Relaxed structures: I41/amd ZrSiO4(100) on P-4m2 InGaSb2(001) [zincblende (100)]

1 cell of ZrSiO4(100) on 2 of InGaSb2(001), with [010] along [110]; the film is strained by +4.9% and −4.8% in the plane and −0.5% along its normal. The learned potential PET-MAD placed the film on the substrate, for up to three pairs of terminations. DFT then relaxed up to 6 Å on each side of the interface, with the rest of the substrate held and the rest of the film rigid, and the same atoms of each slab alone.

The strained slab of I41/amd ZrSiO4(100) alone (48 O, 12 Si and 12 Zr atoms), relaxed in r2SCAN+rVV10:
72
Lattice="4.4447 4.4447 0 -4.4447 4.4447 0 0 0 32" pbc="T T F"
O -1.431 3.661 6.647
O 1.48 5.194 6.647
O -0.533 1.141 7.659
Si -0.569 2.798 7.682
O 1.087 2.762 7.661
O -1.04 6.093 7.66
Si 0.617 6.057 7.681
O 0.58 7.713 7.659
Zr 2.74 3.933 7.848
Zr -2.693 4.921 7.848
O -1.259 3.486 9.04
O 1.307 5.37 9.04
O 3.11 3.563 9.852
O -3.062 5.293 9.852
O -1.018 1.579 11.076
Si 0.611 1.622 11.071
O 0.646 3.251 11.073
Zr -1.606 3.836 11.073
Zr 1.654 5.021 11.073
O -0.599 5.606 11.073
Si -0.564 7.236 11.071
O 1.066 7.279 11.076
O 3.124 3.536 12.292
O -3.076 5.322 12.292
O -1.319 3.538 13.137
O 1.365 5.32 13.137
O -0.574 1.152 14.358
Si -0.556 2.783 14.357
O 1.074 2.821 14.358
Zr 2.823 3.853 14.358
Zr -2.776 5.004 14.358
O -1.026 6.035 14.359
Si 0.603 6.075 14.358
O 0.619 7.706 14.357
O -1.321 3.536 15.578
O 1.369 5.322 15.578
O 3.125 3.538 16.423
O -3.08 5.32 16.422
O -1.026 1.59 17.645
Si 0.603 1.63 17.643
O 0.619 3.261 17.643
Zr -1.622 3.853 17.644
Zr 1.669 5.004 17.644
O -0.574 5.597 17.643
Si -0.556 7.228 17.643
O 1.074 7.266 17.644
O 3.124 3.536 18.863
O -3.076 5.322 18.863
O -1.319 3.538 19.708
O 1.365 5.32 19.708
O -0.595 1.161 20.925
Si -0.563 2.79 20.928
O 1.065 2.828 20.926
Zr 2.839 3.835 20.933
Zr -2.791 5.02 20.933
O -1.019 6.028 20.928
Si 0.61 6.066 20.93
O 0.642 7.695 20.926
O -1.337 3.564 22.145
O 1.384 5.291 22.146
O 3.183 3.491 22.965
O -3.136 5.363 22.965
Zr -1.703 3.929 24.148
Zr 1.752 4.919 24.148
Si 0.617 1.609 24.325
O 0.58 3.268 24.35
O -0.533 5.583 24.347
Si -0.569 7.241 24.324
O 1.089 7.204 24.349
O -1.042 1.648 24.35
O 3.017 3.656 25.359
O -2.968 5.196 25.36

The interface (8 Ga, 8 In, 48 O, 16 Sb, 12 Si and 12 Zr atoms), relaxed in r2SCAN+rVV10:
104
Lattice="4.4447 4.4447 0 -4.4447 4.4447 0 0 0 57.6" pbc="T T F"
In -0.002 0.01 7.033
Sb -0.004 2.684 7.184
Sb -0.002 6.226 7.183
Ga -2.228 2.229 8.729
Ga 2.219 2.226 8.728
Sb 2.245 4.449 10.255
Sb -2.244 4.451 10.256
In 0 0 11.954
In 0 4.445 11.954
Sb 0 2.222 13.661
Sb 0 6.667 13.661
Ga -2.222 2.222 15.148
Ga 2.222 2.222 15.148
Sb -2.222 4.445 16.634
Sb 2.222 4.445 16.634
In 0 0 18.342
In 0 4.445 18.342
Sb 0 2.222 20.049
Sb 0 6.667 20.049
Ga -2.222 2.222 21.536
Ga 2.222 2.222 21.536
Sb -2.222 4.445 23.023
Sb 2.222 4.445 23.023
In 0 0 24.73
In 0 4.445 24.73
Sb -0.081 2.253 26.437
Sb 0.056 6.632 26.427
Ga -2.231 6.655 27.774
Ga 2.198 6.66 28.088
Sb 2.709 4.26 29.393
Sb -2.617 4.655 29.546
In 0.065 4.324 30.066
O -0.558 2.902 31.8
O 0.894 5.607 31.845
O 1.851 3.165 32.936
O -3.086 3.603 32.937
Si -1.441 3.634 32.946
Si 1.816 4.818 32.926
O 3.463 4.846 32.901
Zr 0.752 1.447 32.967
O -1.468 5.283 33
Zr -0.37 6.998 33.024
O -0.725 2.886 34.216
O 1.127 5.527 34.235
O 1.057 1.107 35.015
O -0.676 7.328 35.029
Zr -0.388 2.567 36.25
Si -2.614 4.792 36.238
O -0.984 4.837 36.241
O -2.643 3.163 36.252
O 1.374 3.582 36.259
Si 3 3.632 36.26
O 3.034 5.257 36.274
Zr 0.782 5.848 36.26
O 1.077 1.088 37.469
O -0.678 7.319 37.469
O -0.682 2.872 38.313
O 1.078 5.534 38.314
Zr 0.776 1.405 39.535
O 1.824 3.149 39.534
O -3.074 3.587 39.536
Si -1.444 3.627 39.535
Si 1.842 4.78 39.534
O 3.471 4.818 39.535
O -1.428 5.258 39.534
Zr -0.379 7 39.535
O -0.678 2.874 40.754
O 1.077 5.533 40.754
O 1.078 1.09 41.6
O -0.682 7.317 41.599
Zr -0.378 2.556 42.821
O -2.621 3.149 42.82
O 1.371 3.587 42.822
Si 3 3.627 42.82
Si -2.603 4.78 42.819
O -0.974 4.818 42.82
O 3.017 5.258 42.82
Zr 0.776 5.85 42.821
O 1.077 1.088 44.04
O -0.678 7.319 44.04
O -0.682 2.872 44.885
O 1.078 5.534 44.885
Zr 0.792 1.387 46.109
O 1.802 3.158 46.102
O -3.066 3.58 46.105
Si -1.437 3.618 46.107
Si 1.834 4.786 46.105
O 3.463 4.825 46.103
O -1.405 5.247 46.102
Zr -0.394 7.017 46.109
O -0.663 2.843 47.322
O 1.061 5.561 47.322
O -3.308 5.488 48.142
O -0.739 7.36 48.142
Zr -0.295 2.471 49.324
Zr 0.695 5.926 49.325
O -2.58 3.135 49.524
O 1.356 3.645 49.527
Si 3.015 3.606 49.502
Si -2.616 4.793 49.501
O -0.958 4.756 49.525
O 2.978 5.265 49.526
O 0.97 1.208 50.536
O -0.571 7.192 50.537
